Relaxed structures from a DFT study of these cases:
- a 2-atom Cu cluster on Ag(111)
- a single Cu adatom on Ag(111)
- a 3-atom Cu cluster on Ag(111)
- a 4-atom Cu cluster on Ag(111)
- a 5-atom Cu cluster on Ag(111)
- a 6-atom Cu cluster on Ag(111)

They can include metastable forms and reference structures, such as a clean host or a free molecule. Learned potentials proposed many of the starting structures, and made any amorphous part.

A slab (Ag64Cu6), relaxed in r2SCAN+rVV10 with the first 32 atoms held:
70
Lattice="11.5315 0 0 5.7657 9.9866 0 0 0 25.6" pbc="T T F"
Ag 1.441 0.832 2
Ag 4.324 0.832 2
Ag 7.207 0.832 2
Ag 10.09 0.832 2
Ag 2.883 3.329 2
Ag 5.766 3.329 2
Ag 8.649 3.329 2
Ag 11.532 3.329 2
Ag 4.324 5.826 2
Ag 7.207 5.826 2
Ag 10.09 5.826 2
Ag 12.973 5.826 2
Ag 5.766 8.322 2
Ag 8.649 8.322 2
Ag 11.532 8.322 2
Ag 14.414 8.322 2
Ag 2.883 1.664 4.354
Ag 5.766 1.664 4.354
Ag 8.649 1.664 4.354
Ag 11.532 1.664 4.354
Ag 4.324 4.161 4.354
Ag 7.207 4.161 4.354
Ag 10.09 4.161 4.354
Ag 12.973 4.161 4.354
Ag 5.766 6.658 4.354
Ag 8.649 6.658 4.354
Ag 11.532 6.658 4.354
Ag 14.414 6.658 4.354
Ag 7.207 9.154 4.354
Ag 10.09 9.154 4.354
Ag 12.973 9.154 4.354
Ag 15.856 9.154 4.354
Ag 11.492 4.976 6.633
Ag 10.056 7.464 6.634
Ag 12.966 7.486 6.628
Ag 0.011 0.006 6.679
Ag 2.907 0.003 6.702
Ag 5.772 0.026 6.659
Ag 8.649 0.007 6.667
Ag 1.456 2.516 6.703
Ag 4.317 2.492 6.721
Ag 7.21 2.496 6.685
Ag 10.091 2.482 6.686
Ag 2.909 4.985 6.658
Ag 5.768 4.995 6.684
Ag 8.642 4.989 6.698
Ag 4.331 7.486 6.667
Ag 7.195 7.498 6.686
Ag 12.916 5.739 8.849
Ag 11.428 8.315 8.851
Ag 14.36 8.29 8.923
Ag 10.13 0.841 9.045
Ag 1.486 0.858 9.012
Ag 5.782 3.337 9.033
Ag 8.664 3.335 9.033
Ag 11.529 3.312 9.036
Ag 7.22 5.835 9.033
Ag 8.633 8.328 9.036
Ag 5.792 8.352 9.046
Ag 4.374 0.833 9.126
Ag 7.232 0.877 9.067
Ag 2.908 3.371 9.128
Ag 4.376 5.822 9.063
Ag 10.087 5.823 9.106
Cu 11.893 6.862 10.911
Cu 14.181 5.823 11.011
Cu 15.774 7.664 11
Cu 12.145 9.361 11.013
Cu 14.534 9.818 11.002
Cu 13.673 7.885 12.079

A slab (Ag64Cu6), relaxed in RPBE with the first 32 atoms held:
70
Lattice="11.9102 0 0 5.9551 10.3145 0 0 0 26.4407" pbc="T T F"
Ag 1.488 0.859 2.066
Ag 4.466 0.859 2.066
Ag 7.444 0.859 2.066
Ag 10.421 0.859 2.066
Ag 2.978 3.438 2.066
Ag 5.955 3.438 2.066
Ag 8.933 3.438 2.066
Ag 11.911 3.438 2.066
Ag 4.466 6.017 2.066
Ag 7.444 6.017 2.066
Ag 10.421 6.017 2.066
Ag 13.399 6.017 2.066
Ag 5.955 8.595 2.066
Ag 8.933 8.595 2.066
Ag 11.911 8.595 2.066
Ag 14.887 8.595 2.066
Ag 2.978 1.719 4.497
Ag 5.955 1.719 4.497
Ag 8.933 1.719 4.497
Ag 11.911 1.719 4.497
Ag 4.466 4.298 4.497
Ag 7.444 4.298 4.497
Ag 10.421 4.298 4.497
Ag 13.399 4.298 4.497
Ag 5.955 6.877 4.497
Ag 8.933 6.877 4.497
Ag 11.911 6.877 4.497
Ag 14.887 6.877 4.497
Ag 7.444 9.455 4.497
Ag 10.421 9.455 4.497
Ag 13.399 9.455 4.497
Ag 16.377 9.455 4.497
Ag 0.014 0.012 6.903
Ag 2.963 0.011 6.903
Ag 5.948 0.004 6.886
Ag 8.94 0.004 6.886
Ag 4.449 2.585 6.903
Ag 7.444 2.585 6.884
Ag 10.439 2.585 6.903
Ag 2.974 5.139 6.903
Ag 5.93 5.143 6.851
Ag 8.957 5.143 6.851
Ag 11.913 5.139 6.903
Ag 4.473 7.732 6.885
Ag 10.415 7.732 6.885
Ag 13.399 7.727 6.886
Ag 7.444 7.764 6.851
Ag 1.489 2.578 6.996
Ag 7.444 6.016 9.094
Ag 7.444 0.831 9.29
Ag 4.456 0.865 9.315
Ag 10.432 0.866 9.316
Ag 5.979 3.362 9.305
Ag 8.909 3.362 9.305
Ag 13.399 6.005 9.316
Ag 4.412 6.075 9.305
Ag 10.476 6.075 9.305
Ag 5.877 8.613 9.305
Ag 9.01 8.613 9.305
Ag 11.935 8.61 9.29
Ag 14.863 8.61 9.29
Ag 1.488 0.813 9.456
Ag 3.017 3.461 9.455
Ag 11.871 3.461 9.456
Cu 4.934 4.567 11.369
Cu 7.444 4.568 11.367
Cu 9.954 4.567 11.369
Cu 6.19 6.741 11.367
Cu 8.699 6.741 11.367
Cu 7.444 8.914 11.369

A slab (Ag64Cu6), relaxed in PBEsol with the first 32 atoms held:
70
Lattice="11.467 0 0 5.7335 9.9307 0 0 0 25.4569" pbc="T T F"
Ag 1.433 0.827 1.989
Ag 4.3 0.827 1.989
Ag 7.167 0.827 1.989
Ag 10.034 0.827 1.989
Ag 2.867 3.31 1.989
Ag 5.734 3.31 1.989
Ag 8.601 3.31 1.989
Ag 11.467 3.31 1.989
Ag 4.3 5.793 1.989
Ag 7.167 5.793 1.989
Ag 10.034 5.793 1.989
Ag 12.901 5.793 1.989
Ag 5.734 8.275 1.989
Ag 8.601 8.275 1.989
Ag 11.467 8.275 1.989
Ag 14.333 8.275 1.989
Ag 2.867 1.655 4.33
Ag 5.734 1.655 4.33
Ag 8.601 1.655 4.33
Ag 11.467 1.655 4.33
Ag 4.3 4.138 4.33
Ag 7.167 4.138 4.33
Ag 10.034 4.138 4.33
Ag 12.901 4.138 4.33
Ag 5.734 6.621 4.33
Ag 8.601 6.621 4.33
Ag 11.467 6.621 4.33
Ag 14.333 6.621 4.33
Ag 7.167 9.103 4.33
Ag 10.034 9.103 4.33
Ag 12.9 9.103 4.33
Ag 15.767 9.103 4.33
Ag 5.726 0.003 6.642
Ag 8.607 0.003 6.643
Ag 7.167 2.483 6.627
Ag 5.708 4.95 6.599
Ag 8.625 4.95 6.599
Ag 4.3 7.447 6.628
Ag 10.033 7.447 6.628
Ag 12.9 7.44 6.643
Ag 7.167 7.476 6.6
Ag 0.011 0.015 6.651
Ag 2.855 0.015 6.651
Ag 1.433 2.482 6.731
Ag 4.28 2.484 6.651
Ag 10.053 2.484 6.651
Ag 2.858 4.947 6.651
Ag 11.474 4.947 6.651
Ag 7.166 5.792 8.759
Ag 5.752 3.24 8.947
Ag 8.58 3.24 8.947
Ag 4.248 5.843 8.947
Ag 10.084 5.843 8.946
Ag 5.662 8.293 8.947
Ag 8.669 8.293 8.946
Ag 4.289 0.833 8.982
Ag 7.166 0.801 8.957
Ag 10.043 0.833 8.982
Ag 12.899 5.78 8.982
Ag 11.488 8.287 8.957
Ag 14.311 8.287 8.957
Ag 1.433 0.797 9.094
Ag 2.892 3.324 9.093
Ag 11.44 3.324 9.094
Cu 4.719 4.379 10.94
Cu 7.167 4.38 10.935
Cu 9.615 4.379 10.939
Cu 5.944 6.499 10.935
Cu 8.389 6.498 10.935
Cu 7.166 8.62 10.94

A slab (Ag64Cu6), relaxed in RPBE with the first 32 atoms held:
70
Lattice="11.9102 0 0 5.9551 10.3145 0 0 0 26.4407" pbc="T T F"
Ag 1.488 0.859 2.066
Ag 4.466 0.859 2.066
Ag 7.444 0.859 2.066
Ag 10.421 0.859 2.066
Ag 2.978 3.438 2.066
Ag 5.955 3.438 2.066
Ag 8.933 3.438 2.066
Ag 11.911 3.438 2.066
Ag 4.466 6.017 2.066
Ag 7.444 6.017 2.066
Ag 10.421 6.017 2.066
Ag 13.399 6.017 2.066
Ag 5.955 8.595 2.066
Ag 8.933 8.595 2.066
Ag 11.911 8.595 2.066
Ag 14.887 8.595 2.066
Ag 2.978 1.719 4.497
Ag 5.955 1.719 4.497
Ag 8.933 1.719 4.497
Ag 11.911 1.719 4.497
Ag 4.466 4.298 4.497
Ag 7.444 4.298 4.497
Ag 10.421 4.298 4.497
Ag 13.399 4.298 4.497
Ag 5.955 6.877 4.497
Ag 8.933 6.877 4.497
Ag 11.911 6.877 4.497
Ag 14.887 6.877 4.497
Ag 7.444 9.455 4.497
Ag 10.421 9.455 4.497
Ag 13.399 9.455 4.497
Ag 16.377 9.455 4.497
Ag 7.455 7.742 6.833
Ag 11.895 0.037 6.851
Ag 1.495 2.59 6.896
Ag 4.469 2.586 6.902
Ag 7.425 2.586 6.914
Ag 10.387 2.558 6.928
Ag 8.957 5.126 6.851
Ag 5.958 5.152 6.874
Ag 11.924 5.156 6.896
Ag 14.883 5.155 6.869
Ag 10.406 7.734 6.907
Ag 13.407 7.734 6.902
Ag 16.373 7.741 6.875
Ag 8.924 10.301 6.907
Ag 11.904 10.311 6.897
Ag 14.885 10.294 6.914
Ag 4.497 6.034 9.218
Ag 7.556 6.038 9.153
Ag 6.03 8.681 9.153
Ag 1.486 0.887 9.305
Ag 4.45 0.852 9.301
Ag 7.43 0.851 9.295
Ag 2.946 3.43 9.349
Ag 11.863 3.411 9.29
Ag 10.444 6.001 9.305
Ag 13.376 5.993 9.349
Ag 11.895 8.585 9.301
Ag 10.398 0.801 9.415
Ag 5.926 3.401 9.391
Ag 8.87 3.446 9.415
Ag 8.926 8.591 9.424
Ag 14.841 8.588 9.392
Cu 7.05 7.507 11.297
Cu 4.351 4.481 11.38
Cu 6.795 4.963 11.392
Cu 14.99 6.683 11.38
Cu 16.629 8.559 11.392
Cu 5.228 6.455 12.541

A slab (Ag64Cu6), relaxed in PBEsol with the first 32 atoms held:
70
Lattice="11.467 0 0 5.7335 9.9307 0 0 0 25.4569" pbc="T T F"
Ag 1.433 0.827 1.989
Ag 4.3 0.827 1.989
Ag 7.167 0.827 1.989
Ag 10.034 0.827 1.989
Ag 2.867 3.31 1.989
Ag 5.734 3.31 1.989
Ag 8.601 3.31 1.989
Ag 11.467 3.31 1.989
Ag 4.3 5.793 1.989
Ag 7.167 5.793 1.989
Ag 10.034 5.793 1.989
Ag 12.901 5.793 1.989
Ag 5.734 8.275 1.989
Ag 8.601 8.275 1.989
Ag 11.467 8.275 1.989
Ag 14.333 8.275 1.989
Ag 2.867 1.655 4.33
Ag 5.734 1.655 4.33
Ag 8.601 1.655 4.33
Ag 11.467 1.655 4.33
Ag 4.3 4.138 4.33
Ag 7.167 4.138 4.33
Ag 10.034 4.138 4.33
Ag 12.901 4.138 4.33
Ag 5.734 6.621 4.33
Ag 8.601 6.621 4.33
Ag 11.467 6.621 4.33
Ag 14.333 6.621 4.33
Ag 7.167 9.103 4.33
Ag 10.034 9.103 4.33
Ag 12.9 9.103 4.33
Ag 15.767 9.103 4.33
Ag 11.456 0.045 6.601
Ag 4.301 2.486 6.648
Ag 12.903 2.493 6.645
Ag 8.634 4.933 6.601
Ag 2.868 4.966 6.627
Ag 5.739 4.957 6.618
Ag 11.478 4.962 6.645
Ag 12.904 7.447 6.649
Ag 7.187 7.46 6.577
Ag 15.763 7.457 6.618
Ag 7.158 2.487 6.662
Ag 10.007 2.467 6.68
Ag 10.025 7.447 6.66
Ag 8.595 9.924 6.66
Ag 11.464 9.929 6.652
Ag 14.333 9.92 6.662
Ag 7.275 5.816 8.801
Ag 5.808 8.358 8.801
Ag 4.361 5.828 8.889
Ag 4.291 0.827 8.97
Ag 7.16 0.824 8.968
Ag 1.434 0.851 8.975
Ag 2.83 3.305 8.986
Ag 5.711 3.271 9.015
Ag 11.426 3.287 8.957
Ag 10.054 5.782 8.976
Ag 12.878 5.763 8.986
Ag 11.462 8.268 8.97
Ag 14.288 8.275 9.015
Ag 10.018 0.785 9.06
Ag 8.555 3.317 9.06
Ag 8.616 8.284 9.059
Cu 4.188 4.29 10.941
Cu 14.41 6.446 10.941
Cu 6.823 7.249 10.867
Cu 6.578 4.751 10.951
Cu 16.004 8.285 10.952
Cu 5.042 6.221 12.021
